Relaxed structures: In0.5Ga0.5P/In0.6875Al0.3125P on GaAs(001)

Each layer is strained to the substrate's lattice, and an alloy is one quasirandom cell.

A superlattice of the two layers (Al6Ga12In30P48), relaxed in r2SCAN:
96
Lattice="7.9917 0 0 0 7.9917 0 0 0 34.5482" pbc="T T T"
Ga 4.002 4.004 0.648
Ga 7.975 4.01 0.621
Ga 4.008 7.972 0.695
In 7.976 7.98 0.721
P 1.989 3.992 1.91
P 5.992 4.075 1.98
P 2.115 0.005 2.064
P 5.873 7.9 2.132
In 2.042 2.049 3.512
In 5.957 2.038 3.5
In 2.031 5.945 3.503
Ga 5.95 5.942 3.453
P 7.867 5.985 4.824
P 4.114 5.879 4.948
P 0.001 1.991 4.963
P 4.004 2.111 5.087
Ga 4.041 4.038 6.425
In 7.953 4.033 6.415
In 7.944 7.941 6.419
In 4.036 7.951 6.421
P 2.107 4.107 7.767
P 5.89 4.001 7.887
P 1.994 7.878 7.893
P 5.992 0.004 8.015
In 2.031 2.038 9.234
Ga 2.038 5.948 9.226
Ga 5.964 5.956 9.241
Ga 5.956 2.045 9.256
P 0.004 5.87 10.484
P 7.884 2.13 10.597
P 4.002 5.982 10.591
P 4.102 2.006 10.704
Ga 4.04 7.952 11.939
In 7.957 7.959 11.904
Ga 4.027 4.034 11.967
Ga 7.95 4.042 11.976
P 2.096 0 13.239
P 2.006 4.006 13.221
P 5.972 4.113 13.35
P 5.904 7.879 13.372
In 2.042 1.998 14.749
In 5.956 1.996 14.764
In 2.032 6.003 14.765
Ga 5.95 6.003 14.795
P 7.896 6.011 16.134
P 0.009 1.985 16.211
P 3.992 1.906 16.336
P 4.084 6.083 16.257
In 4.008 4.015 17.712
In 7.978 4.016 17.67
Al 4.011 7.977 17.7
In 7.979 7.974 17.726
P 5.876 0.009 19.146
P 2.117 7.97 19.125
P 1.987 4.012 19.187
P 6.005 3.984 19.206
In 2.036 1.99 20.681
In 5.959 1.991 20.719
In 2.038 5.998 20.713
In 5.961 5.999 20.676
P 0.01 1.987 22.182
P 7.976 6.007 22.156
P 3.988 2.1 22.297
P 4.021 5.89 22.27
Al 4.014 4.012 23.694
In 7.971 4.012 23.694
In 4.018 7.977 23.683
In 7.968 7.979 23.693
P 2.109 4.099 25.088
P 5.99 0.003 25.249
P 5.88 3.995 25.179
P 1.999 7.89 25.157
In 2.036 2.007 26.517
Al 5.959 2.002 26.521
Al 2.032 5.989 26.514
Al 5.962 5.992 26.517
P 0.003 5.97 27.76
P 7.892 2.02 27.85
P 3.995 6.096 27.878
P 4.101 1.895 27.969
In 4.011 4.017 29.33
In 7.977 7.969 29.32
In 7.977 4.018 29.361
Al 4.012 7.972 29.354
P 2.092 0.007 30.747
P 2.014 3.984 30.838
P 5.9 7.969 30.773
P 5.978 4.013 30.866
In 5.96 1.978 32.322
In 2.034 6.008 32.313
In 2.035 1.978 32.353
In 5.96 6.011 32.357
P 7.975 2.063 33.828
P 0.011 5.93 33.808
P 4.017 1.977 33.934
P 3.985 6.006 33.913
